Relaxed structures: P-31m Ta2N(11-2-1) on P42/mnm RuO2(101)

1 cell of Ta2N(11-2-1) on 2 of RuO2(101), with [2-1-13] along [1-1-1]; the film is strained by −2.3% and −2.5% in the plane and +1.8% along its normal. The learned potential PET-MAD placed the film on the substrate, for up to three pairs of terminations. DFT then relaxed up to 6 Å on each side of the interface, with the rest of the substrate held and the rest of the film rigid, and the same atoms of each slab alone.

The strained slab of P-31m Ta2N(11-2-1) alone (15 N and 30 Ta atoms), relaxed in r2SCAN+rVV10:
45
Lattice="4.4686 5.4444 0 -4.4686 5.4444 0 0 0 24" pbc="T T F"
N 1.787 2.627 6.661
N 0.309 8.071 6.661
Ta 0.354 1.146 6.8
Ta -1.186 6.547 6.838
Ta 1.742 6.59 6.8
Ta 3.282 4.047 7.114
Ta -2.688 4.129 7.086
Ta 0.315 4.129 7.086
N 3.282 5.938 8.033
Ta -1.186 2.389 9.017
Ta 1.798 2.423 9.02
Ta 0.297 7.869 9.019
N -2.65 3.895 9.206
N 0.278 3.895 9.206
Ta -4.16 5.367 9.426
Ta -1.186 5.375 9.438
Ta 1.789 5.367 9.426
N -1.186 7.239 10.405
Ta -2.666 3.618 11.383
Ta 0.294 3.619 11.384
Ta -1.187 9.09 11.388
N -4.155 5.11 11.578
N 1.784 5.113 11.578
Ta -2.67 6.588 11.778
Ta 0.306 6.599 11.776
Ta 3.287 6.587 11.774
N -1.189 3.002 12.764
Ta 1.778 4.882 13.748
Ta -1.185 4.847 13.789
Ta 0.314 10.324 13.752
N -2.662 6.34 13.968
N 0.289 6.342 13.97
Ta 0.3 2.368 14.14
Ta 1.801 7.809 14.142
Ta -1.185 7.823 14.176
N 3.28 4.3 15.072
Ta 3.282 6.18 16.051
Ta -2.685 6.164 16.168
Ta 0.314 6.162 16.173
Ta 1.782 3.658 16.368
Ta 0.311 9.104 16.372
N 0.292 2.2 16.486
Ta -1.184 3.688 16.452
N 1.803 7.649 16.489
N -1.188 5.488 17.307

The interface (15 N, 40 O, 20 Ru and 30 Ta atoms), relaxed in r2SCAN+rVV10:
105
Lattice="4.4686 5.4444 0 -4.4686 5.4444 0 0 0 38.4" pbc="T T F"
O 0.941 3.17 7.627
O -3.173 5.894 7.624
O 1.295 5.894 7.624
O 0.941 8.614 7.627
Ru 0.115 1.675 8.361
Ru -2.346 4.398 8.36
Ru 2.123 4.398 8.36
Ru 0.115 7.12 8.361
O -1.333 2.767 9.111
O -0.9 5.49 9.108
O 3.568 5.49 9.108
O -1.332 8.211 9.111
O 0.865 1.488 10.119
O -3.097 4.212 10.117
O 1.372 4.212 10.117
O 0.865 6.933 10.119
Ru -0.019 5.331 10.873
Ru -2.215 8.054 10.875
Ru 2.254 8.054 10.875
Ru -0.019 10.776 10.873
O -0.86 3.731 11.665
O -1.373 6.454 11.666
O 3.095 6.454 11.666
O -0.86 9.176 11.665
O 1.365 2.433 12.65
O -3.599 5.155 12.65
O 0.869 5.155 12.65
O 1.365 7.878 12.65
Ru 0 3.554 13.43
Ru -2.234 6.276 13.43
Ru 2.234 6.276 13.43
Ru 0 8.998 13.43
O -0.847 1.945 14.202
O -1.364 4.67 14.19
O 3.107 4.684 14.218
O -0.891 7.408 14.201
O 0.89 3.415 15.218
O -3.092 6.099 15.204
O 1.34 6.114 15.207
O 0.852 8.805 15.192
Ru 0.047 1.804 15.974
Ru -2.241 4.471 15.954
Ru 2.263 4.556 16.024
Ru -0.07 7.224 15.983
O -1.373 2.879 16.694
O 3.625 5.682 16.721
O -0.958 5.631 16.759
O -1.361 8.393 16.786
O -3.071 4.231 17.722
O 0.775 6.995 17.726
O 0.92 1.696 17.79
O 1.375 4.443 17.8
Ru 2.193 8.009 18.434
Ru -4.187 5.508 18.543
Ru -0.036 5.471 18.566
Ru 2.154 2.902 18.689
O -0.905 3.772 19.15
O 3.244 6.51 19.331
O -0.635 9.355 19.377
O -1.417 6.725 19.512
N 1.241 7.474 20.153
Ta 1.143 9.332 20.82
Ta -0.192 3.857 20.935
Ta -3.028 6.742 20.904
Ta 2.806 3.938 21.055
N -1.747 5.151 21.347
Ta -0.2 6.686 21.254
Ta 2.818 6.842 21.291
N 4.317 5.414 21.424
N 1.279 3.167 22.336
Ta 1.283 5.087 23.334
Ta -1.709 5.015 23.372
Ta -0.2 10.513 23.424
N -0.226 6.543 23.499
N 2.776 6.573 23.541
Ta -0.195 2.6 23.714
Ta -1.724 8.002 23.701
Ta 1.254 8.012 23.72
N -3.185 4.426 24.76
Ta -3.197 6.292 25.718
Ta -0.217 6.28 25.707
Ta 2.756 6.286 25.709
N -0.216 2.325 25.904
N -1.705 7.768 25.903
Ta -1.7 3.815 26.098
Ta 1.281 3.802 26.096
Ta -0.207 9.248 26.101
N 1.274 5.661 27.085
Ta -0.213 2.095 28.066
Ta -1.706 7.538 28.07
Ta 1.278 7.522 28.07
N -1.72 3.567 28.304
N -0.196 9.009 28.303
Ta -0.211 5.046 28.467
Ta 2.766 5.047 28.466
Ta -3.192 5.068 28.473
N -3.194 6.957 29.432
Ta -1.675 3.347 30.421
Ta 1.277 3.42 30.369
Ta -0.238 8.793 30.422
Ta 1.277 6.346 30.639
Ta -0.225 0.898 30.767
N -0.227 4.878 30.79
N 2.778 4.877 30.788
Ta -1.694 6.343 30.77

The strained slab of P-31m Ta2N(11-2-1) alone (15 N and 30 Ta atoms), relaxed in r2SCAN+rVV10:
45
Lattice="4.4686 5.4444 0 -4.4686 5.4444 0 0 0 24" pbc="T T F"
N 1.235 7.407 6.673
N -1.74 5.294 7.509
N 4.208 5.295 7.511
Ta 1.234 9.221 7.538
Ta -0.315 3.794 7.713
Ta 2.783 3.794 7.713
Ta -0.254 6.782 7.84
Ta 2.723 6.782 7.841
Ta -3.235 6.716 7.958
N 1.234 3.133 8.925
Ta 1.234 5.049 9.863
Ta -1.767 5.102 9.864
Ta -0.234 10.545 9.866
N -0.227 6.551 10.026
N 2.696 6.55 10.027
Ta 1.235 8.032 10.207
Ta -0.252 2.549 10.277
Ta -1.745 7.994 10.276
N -3.232 4.434 11.236
Ta -3.235 6.272 12.233
Ta -0.255 6.26 12.222
Ta 2.718 6.266 12.224
N -0.254 2.305 12.419
N -1.743 7.748 12.418
Ta -1.738 3.795 12.613
Ta 1.243 3.782 12.611
Ta -0.245 9.228 12.615
N 1.235 5.641 13.599
Ta -0.251 2.075 14.581
Ta -1.744 7.518 14.584
Ta 1.239 7.502 14.584
N -1.758 3.547 14.818
N -0.234 8.989 14.818
Ta -3.23 5.048 14.988
Ta -0.249 5.026 14.982
Ta 2.728 5.027 14.981
N -3.232 6.937 15.947
Ta -1.713 3.327 16.936
Ta 1.239 3.4 16.884
Ta -0.276 8.773 16.937
Ta 1.239 6.326 17.153
Ta -0.263 0.878 17.282
N -0.265 4.858 17.304
N 2.74 4.857 17.302
Ta -1.733 6.322 17.285
